Relaxed structures: SrWO4

In SrWO4, every W atom was replaced by Mo or Te. Each began in the structure of SrWO4, and the atoms and the lattice relaxed within its symmetry.

SrWO4 (P2/c), relaxed in r2SCAN (VASP):
{"group": "P2/c", "cell": {"a": 5.4, "b": 5.809, "c": 5.385, "beta": 94.46}, "sites": [["O", "4g", 0.2785, 0.1163, 0.1163], ["O", "4g", 0.2902, 0.4311, 0.4918], ["Sr", "2e", 0, 0.234, 0.75], ["W", "2f", 0.5, 0.3176, 0.25]]}

SrMoO4 (P4/nbm), relaxed in PBEsol (our DFT code):
{"group": "P4/nbm", "origin": 2, "cell": {"a": 5.841, "c": 5.016}, "sites": [["Mo", "2d", 0.25, 0.75, 0.5], ["O", "8m", 0.0828, 0.5828, 0.2763], ["Sr", "2a", 0.25, 0.25, 0]]}

SrMoO4 (P4/nbm), relaxed in r2SCAN (VASP):
{"group": "P4/nbm", "origin": 2, "cell": {"a": 5.888, "c": 5.046}, "sites": [["Mo", "2d", 0.25, 0.75, 0.5], ["O", "8m", 0.084, 0.584, 0.2773], ["Sr", "2a", 0.25, 0.25, 0]]}

SrMoO4 (P4/nbm), relaxed in vdW-DF (SIESTA):
{"group": "P4/nbm", "origin": 2, "cell": {"a": 6.071, "c": 5.067}, "sites": [["Mo", "2d", 0.25, 0.75, 0.5], ["O", "8m", 0.086, 0.586, 0.276], ["Sr", "2a", 0.25, 0.25, 0]]}

SrTeO4 (P2/c), relaxed in r2SCAN (VASP):
{"group": "P2/c", "cell": {"a": 5.478, "b": 6.092, "c": 5.265, "beta": 93.0}, "sites": [["O", "4g", 0.2622, 0.1506, 0.1408], ["O", "4g", 0.3131, 0.4125, 0.5573], ["Sr", "2e", 0, 0.1847, 0.75], ["Te", "2f", 0.5, 0.3475, 0.25]]}
